Relaxed structures: P42/mnm MgF2(101) on P-1 HfZrO4(110) [baddeleyite (110)]

3 cells of MgF2(101) on 2 of HfZrO4(110), with [11-1] along [1-10]; the film is strained by +3.3% and −1.9% in the plane and −0.3% along its normal. The learned potential PET-MAD placed the film on the substrate, for up to three pairs of terminations. DFT then relaxed up to 6 Å on each side of the interface, with the rest of the substrate held and the rest of the film rigid, and the same atoms of each slab alone.

The strained slab of P42/mnm MgF2(101) alone (96 F and 48 Mg atoms), relaxed in r2SCAN+rVV10:
144
Lattice="0.8207 7.2366 0 -10.5893 0 0 0 0 33.6" pbc="T T F"
F -4.515 1.699 7.216
F -9.482 1.901 7.195
F -0.711 4.111 7.216
F -5.678 4.313 7.195
F -7.497 6.524 7.216
F -1.875 6.725 7.195
Mg -7.996 1.018 7.983
Mg -0.567 2.375 7.985
Mg -4.193 3.43 7.983
Mg -7.353 4.787 7.985
Mg -0.39 5.842 7.983
Mg -3.55 7.2 7.985
F -6.244 0.171 8.672
F -0.591 0.405 8.67
F -2.44 2.583 8.672
F -7.377 2.817 8.67
F -9.226 4.995 8.672
F -3.573 5.229 8.67
F -3.638 0.25 9.768
F -8.584 0.478 9.763
F 0.165 2.662 9.768
F -4.781 2.89 9.763
F -6.621 5.074 9.768
F -0.978 5.302 9.763
Mg -10.381 0.794 10.483
Mg -3.145 2.026 10.484
Mg -6.577 3.206 10.483
Mg -9.931 4.438 10.484
Mg -2.774 5.619 10.483
Mg -6.127 6.85 10.484
F -1.553 1.135 11.265
F -6.489 1.367 11.256
F -8.339 3.547 11.265
F -2.686 3.779 11.256
F -4.535 5.959 11.265
F -9.472 6.191 11.256
F -3.897 1.463 12.246
F -0.094 3.875 12.246
F -6.88 6.287 12.246
F -9.559 1.224 12.253
F -5.755 3.636 12.253
F -1.952 6.048 12.253
Mg -2.29 0.579 13.025
Mg -5.683 1.785 13.025
Mg -9.076 2.992 13.025
Mg -1.879 4.197 13.025
Mg -5.273 5.404 13.025
Mg -8.665 6.61 13.025
F -7.453 2.116 13.797
F -1.813 2.34 13.792
F -3.65 4.528 13.797
F -8.599 4.752 13.792
F 0.154 6.94 13.797
F -4.795 7.164 13.792
F -4.846 2.18 14.776
F -9.794 2.406 14.771
F -1.042 4.592 14.776
F -5.99 4.818 14.771
F -7.828 7.004 14.776
F -2.187 7.23 14.771
Mg -4.778 0.322 15.543
Mg -8.171 1.528 15.543
Mg -0.974 2.734 15.543
Mg -4.368 3.94 15.543
Mg -7.76 5.146 15.543
Mg -0.564 6.352 15.543
F -6.548 0.652 16.314
F -0.908 0.876 16.31
F -2.745 3.064 16.314
F -7.694 3.289 16.31
F -9.531 5.476 16.314
F -3.89 5.701 16.31
F -3.941 0.716 17.294
F -8.889 0.942 17.288
F -0.137 3.128 17.294
F -5.085 3.354 17.288
F -6.923 5.541 17.294
F -1.282 5.767 17.288
Mg -7.266 0.064 18.06
Mg -0.069 1.27 18.06
Mg -3.463 2.477 18.06
Mg -6.855 3.682 18.06
Mg 0.341 4.889 18.06
Mg -3.052 6.095 18.06
F -1.84 1.601 18.832
F -6.789 1.825 18.828
F -8.626 4.013 18.832
F -2.986 4.237 18.828
F -4.822 6.425 18.832
F -9.771 6.649 18.828
F -9.822 1.665 19.812
F -4.18 1.891 19.806
F -6.019 4.077 19.812
F -0.377 4.303 19.806
F -2.215 6.489 19.812
F -7.163 6.715 19.806
Mg -2.558 1.013 20.578
Mg -5.951 2.219 20.578
Mg -9.344 3.425 20.578
Mg -2.147 4.631 20.578
Mg -5.541 5.837 20.578
Mg -8.933 7.043 20.578
F -0.935 0.137 21.35
F -5.884 0.361 21.345
F -7.721 2.549 21.35
F -2.081 2.773 21.345
F -3.918 4.961 21.35
F -8.867 5.186 21.345
F -8.936 0.219 22.338
F -3.289 0.446 22.331
F -5.133 2.631 22.338
F -10.075 2.858 22.331
F -1.329 5.044 22.338
F -6.272 5.271 22.331
Mg -5.049 0.792 23.109
Mg -8.479 1.973 23.108
Mg -1.246 3.204 23.109
Mg -4.676 4.385 23.108
Mg -8.032 5.616 23.109
Mg -0.873 6.797 23.108
F -6.842 1.116 23.832
F -1.206 1.337 23.824
F -3.038 3.529 23.832
F -7.992 3.749 23.824
F -9.824 5.941 23.832
F -4.189 6.162 23.824
F -4.247 1.182 24.926
F -9.189 1.412 24.922
F -0.444 3.594 24.926
F -5.385 3.824 24.922
F -7.23 6.006 24.926
F -1.582 6.237 24.922
Mg -7.436 0.573 25.609
Mg -0.473 1.629 25.607
Mg -3.632 2.985 25.609
Mg -7.259 4.041 25.607
Mg 0.171 5.398 25.609
Mg -3.456 6.453 25.607
F -2.147 2.107 26.411
F -7.121 2.306 26.388
F -8.933 4.519 26.411
F -3.317 4.718 26.388
F -5.13 6.931 26.411
F 0.486 7.13 26.388
